Relaxed structures: Ga(010) on La2SiO5(100) (X1 oxyorthosilicate structure)

The metal film is strained to fit the substrate, and the learned potential PET-MAD placed it. DFT then relaxed the substrate's upper half and the film's two nearest planes, with the rest of the film rigid.

The interface (60 Ga, 16 La, 40 O and 8 Si atoms), relaxed in r2SCAN+rVV10:
124
Lattice="-7.4629 7.0313 0 -7.4629 -7.0313 0 0 0 29.1902" pbc="T T F"
O -7.01 -4.949 5.517
O -9.521 -3.655 5.5
O -11.643 -1.433 5.518
O -4.18 -1.433 5.518
O -9.131 -0.139 5.501
O -1.668 -0.139 5.501
O -7.01 2.082 5.517
O -9.521 3.376 5.5
La -4.406 -3.76 5.561
La -14.246 -0.244 5.561
La -6.784 -0.244 5.561
La -4.406 3.272 5.561
Si -8.054 -3.838 6.141
Si -10.599 -0.322 6.142
Si -3.137 -0.322 6.142
Si -8.054 3.193 6.141
O -7.038 -2.515 6.192
O -11.616 1.001 6.192
O -4.153 1.001 6.192
O -7.038 4.517 6.192
O -8.333 -4.089 7.774
O -4.633 -3.725 7.822
O -10.321 -0.572 7.774
O -2.858 -0.572 7.774
O -14.023 -0.21 7.823
O -6.56 -0.21 7.823
O -8.333 2.943 7.774
O -4.633 3.306 7.822
La -6.54 -2.526 8.697
La -12.117 0.99 8.697
La -4.654 0.99 8.697
La -6.54 4.506 8.697
La -0.97 0.736 8.949
La -10.206 4.241 8.909
La -10.233 -2.783 8.977
La -8.422 0.74 8.98
O -6.582 -4.763 9.816
O -4.687 -1.244 9.838
O -10.286 1.928 9.814
O -8.351 5.463 9.827
O -8.37 -1.572 9.877
O -2.821 1.98 9.852
O -6.491 2.216 9.924
O -12.139 -1.304 10.011
O -3.21 -2.725 11.336
O -7.888 -6.28 11.421
Si -6.803 -5.029 11.428
Si -4.231 -1.434 11.402
O -7.949 0.774 11.508
Si -6.916 2.068 11.515
O -10.634 -2.762 11.566
Si -11.694 -1.48 11.593
O -3.224 -0.263 11.917
O -7.896 3.275 11.986
O -7.735 -3.83 12.114
O -10.666 -0.315 12.097
O -12.806 1.819 12.061
O -5.608 -1.623 12.239
La -8.378 -1.429 12.194
La -2.814 1.993 12.202
La -10.457 2.053 12.189
La -8.396 5.536 12.189
O -5.521 1.872 12.354
O -13.053 -1.712 12.472
Ga -5.463 -2.202 14.073
Ga -7.27 -3.861 14.205
Ga -5.66 4.509 14.229
Ga -5.599 1.963 14.347
Ga -3.043 -2.728 14.741
Ga -8.541 -5.854 14.891
Ga -6.831 -0.152 15.088
Ga -11.41 0.171 15.197
Ga -7.816 4.358 15.642
Ga -9.823 2.085 15.818
Ga -6.099 -5.594 15.891
Ga -11.163 -2.352 15.87
Ga -3.491 1.781 15.919
Ga -9.063 -0.769 16.022
Ga -2.075 -0.729 16.041
Ga -8.888 -3.493 16.207
Ga -4.587 -0.868 16.194
Ga -13.494 -1.038 16.608
Ga -7.38 1.96 16.575
Ga -4.607 -3.73 16.698
Ga -6.792 -6.087 18.452
Ga -7.524 -3.514 18.452
Ga -12.001 -2.108 18.452
Ga -5.3 -1.868 18.452
Ga -1.553 -0.701 18.452
Ga -9.778 -0.462 18.452
Ga -6.031 0.705 18.452
Ga -10.509 2.111 18.452
Ga -3.807 2.35 18.452
Ga -8.285 3.757 18.452
Ga -9.031 -5.384 19.877
Ga -5.285 -4.217 19.877
Ga -9.762 -2.811 19.877
Ga -3.061 -2.572 19.877
Ga -7.539 -1.165 19.877
Ga -3.792 0.002 19.877
Ga -12.016 0.241 19.877
Ga -8.27 1.408 19.877
Ga -6.046 3.054 19.877
Ga -6.777 5.627 19.877
Ga -8.27 -5.623 22.234
Ga -6.046 -3.978 22.234
Ga -10.524 -2.572 22.234
Ga -6.777 -1.404 22.234
Ga -11.255 0.002 22.234
Ga -4.554 0.241 22.234
Ga -9.031 1.647 22.234
Ga -5.285 2.814 22.234
Ga -9.762 4.221 22.234
Ga -7.539 5.866 22.234
Ga -8.285 -3.275 23.658
Ga -4.538 -2.108 23.658
Ga -12.763 -1.868 23.658
Ga -9.016 -0.701 23.658
Ga -2.315 -0.462 23.658
Ga -13.494 0.705 23.658
Ga -6.792 0.944 23.658
Ga -3.046 2.111 23.658
Ga -11.27 2.35 23.658
Ga -7.524 3.518 23.658

The strained film alone (60 Ga atoms), relaxed in r2SCAN+rVV10:
60
Lattice="-7.4629 7.0313 0 -7.4629 -7.0313 0 0 0 29.1902" pbc="T T F"
Ga -5.338 -2.418 13.187
Ga -3.134 -2.846 14.422
Ga -6.751 -3.908 14.644
Ga -7.014 -1.073 14.622
Ga -5.73 3.323 14.605
Ga -11.504 0.012 14.998
Ga -8.575 -5.786 15.198
Ga -8.06 4.15 15.324
Ga -5.549 0.918 15.576
Ga -9.981 2.001 15.635
Ga -11.237 -2.338 15.795
Ga -13.618 0.936 15.91
Ga -4.691 -1.416 15.995
Ga -2.162 -0.867 15.987
Ga -9.074 -0.475 15.995
Ga -3.353 2.15 15.978
Ga -8.706 -3.164 16.165
Ga -4.756 -3.997 16.602
Ga -7.607 1.926 16.671
Ga -6.35 5.524 16.724
Ga -6.792 -6.087 18.452
Ga -7.524 -3.514 18.452
Ga -12.001 -2.108 18.452
Ga -5.3 -1.868 18.452
Ga -1.553 -0.701 18.452
Ga -9.778 -0.462 18.452
Ga -6.031 0.705 18.452
Ga -10.509 2.111 18.452
Ga -3.807 2.35 18.452
Ga -8.285 3.757 18.452
Ga -9.031 -5.384 19.877
Ga -5.285 -4.217 19.877
Ga -9.762 -2.811 19.877
Ga -3.061 -2.572 19.877
Ga -7.539 -1.165 19.877
Ga -3.792 0.002 19.877
Ga -12.016 0.241 19.877
Ga -8.27 1.408 19.877
Ga -6.046 3.054 19.877
Ga -6.777 5.627 19.877
Ga -8.27 -5.623 22.234
Ga -6.046 -3.978 22.234
Ga -10.524 -2.572 22.234
Ga -6.777 -1.404 22.234
Ga -11.255 0.002 22.234
Ga -4.554 0.241 22.234
Ga -9.031 1.647 22.234
Ga -5.285 2.814 22.234
Ga -9.762 4.221 22.234
Ga -7.539 5.866 22.234
Ga -8.285 -3.275 23.658
Ga -4.538 -2.108 23.658
Ga -12.763 -1.868 23.658
Ga -9.016 -0.701 23.658
Ga -2.315 -0.462 23.658
Ga -13.494 0.705 23.658
Ga -6.792 0.944 23.658
Ga -3.046 2.111 23.658
Ga -11.27 2.35 23.658
Ga -7.524 3.518 23.658

The substrate's slab alone (16 La, 40 O and 8 Si atoms), relaxed in r2SCAN+rVV10:
64
Lattice="-7.4629 7.0313 0 -7.4629 -7.0313 0 0 0 29.1902" pbc="T T F"
O -7.01 -4.949 5.517
O -9.521 -3.655 5.5
O -11.643 -1.433 5.518
O -4.18 -1.433 5.518
O -9.131 -0.139 5.501
O -1.668 -0.139 5.501
O -7.01 2.082 5.517
O -9.521 3.376 5.5
La -4.406 -3.76 5.561
La -14.246 -0.244 5.561
La -6.784 -0.244 5.561
La -4.406 3.272 5.561
Si -8.054 -3.838 6.141
Si -10.599 -0.322 6.142
Si -3.137 -0.322 6.142
Si -8.054 3.193 6.141
O -7.038 -2.515 6.192
O -11.616 1.001 6.192
O -4.153 1.001 6.192
O -7.038 4.517 6.192
O -8.333 -4.089 7.774
O -4.633 -3.725 7.822
O -10.321 -0.572 7.774
O -2.858 -0.572 7.774
O -14.023 -0.21 7.823
O -6.56 -0.21 7.823
O -8.333 2.943 7.774
O -4.633 3.306 7.822
La -6.54 -2.526 8.697
La -12.117 0.99 8.697
La -4.654 0.99 8.697
La -6.54 4.506 8.697
La -10.256 -2.745 8.993
La -8.4 0.771 8.993
La -0.937 0.771 8.993
La -10.256 4.286 8.993
O -8.354 -1.576 9.84
O -10.302 1.939 9.839
O -2.839 1.939 9.84
O -8.354 5.455 9.84
O -6.592 -4.746 9.889
O -12.065 -1.23 9.888
O -4.602 -1.23 9.888
O -6.592 2.285 9.889
O -7.892 -6.292 11.488
Si -6.869 -4.974 11.528
O -10.765 -2.777 11.487
O -3.303 -2.777 11.487
Si -11.788 -1.459 11.527
Si -4.325 -1.459 11.527
O -7.892 0.739 11.488
Si -6.869 2.057 11.528
O -7.909 -3.852 12.134
La -8.129 -1.538 12.107
O -10.749 -0.337 12.134
O -3.286 -0.337 12.134
La -10.529 1.978 12.107
La -3.066 1.978 12.107
O -7.909 3.179 12.134
La -8.128 5.493 12.107
O -5.788 -1.633 12.178
O -12.87 1.883 12.179
O -5.407 1.883 12.179
O -5.788 5.398 12.178

The strained film alone (60 Ga atoms), relaxed in r2SCAN+rVV10:
60
Lattice="-7.4629 7.0313 0 -7.4629 -7.0313 0 0 0 29.1902" pbc="T T F"
Ga -8.636 -4.894 14.213
Ga -6.559 -3.222 14.194
Ga -2.666 -2.081 14.213
Ga -11.037 -1.816 14.194
Ga -7.144 -0.675 14.213
Ga -0.589 -0.41 14.194
Ga -11.621 0.731 14.213
Ga -5.066 0.997 14.194
Ga -9.544 2.403 14.194
Ga -5.651 3.544 14.213
Ga -6.426 -5.593 15.611
Ga -4.297 -3.944 15.61
Ga -8.775 -2.537 15.61
Ga -4.933 -1.375 15.611
Ga -13.253 -1.131 15.61
Ga -9.411 0.032 15.611
Ga -2.805 0.275 15.61
Ga -7.283 1.682 15.61
Ga -3.44 2.844 15.611
Ga -7.918 4.25 15.611
Ga -7.23 -5.341 18.015
Ga -7.961 -2.767 18.015
Ga -12.439 -1.361 18.015
Ga -5.738 -1.122 18.015
Ga -1.991 0.045 18.015
Ga -10.215 0.284 18.015
Ga -6.469 1.451 18.015
Ga -10.947 2.858 18.015
Ga -4.245 3.097 18.015
Ga -8.723 4.503 18.015
Ga -9.469 -4.638 19.44
Ga -5.723 -3.471 19.44
Ga -10.2 -2.064 19.44
Ga -3.499 -1.825 19.44
Ga -7.977 -0.419 19.44
Ga -4.23 0.748 19.44
Ga -12.454 0.987 19.44
Ga -8.708 2.155 19.44
Ga -6.484 3.8 19.44
Ga -7.215 6.373 19.44
Ga -8.708 -4.877 21.797
Ga -6.484 -3.231 21.797
Ga -2.737 -2.064 21.797
Ga -10.962 -1.825 21.797
Ga -7.215 -0.658 21.797
Ga -0.514 -0.419 21.797
Ga -11.693 0.748 21.797
Ga -4.991 0.987 21.797
Ga -9.469 2.394 21.797
Ga -5.723 3.561 21.797
Ga -6.469 -5.58 23.222
Ga -4.245 -3.935 23.222
Ga -8.723 -2.528 23.222
Ga -4.976 -1.361 23.222
Ga -13.201 -1.122 23.222
Ga -9.454 0.045 23.222
Ga -2.753 0.284 23.222
Ga -7.23 1.691 23.222
Ga -3.484 2.858 23.222
Ga -7.961 4.264 23.222
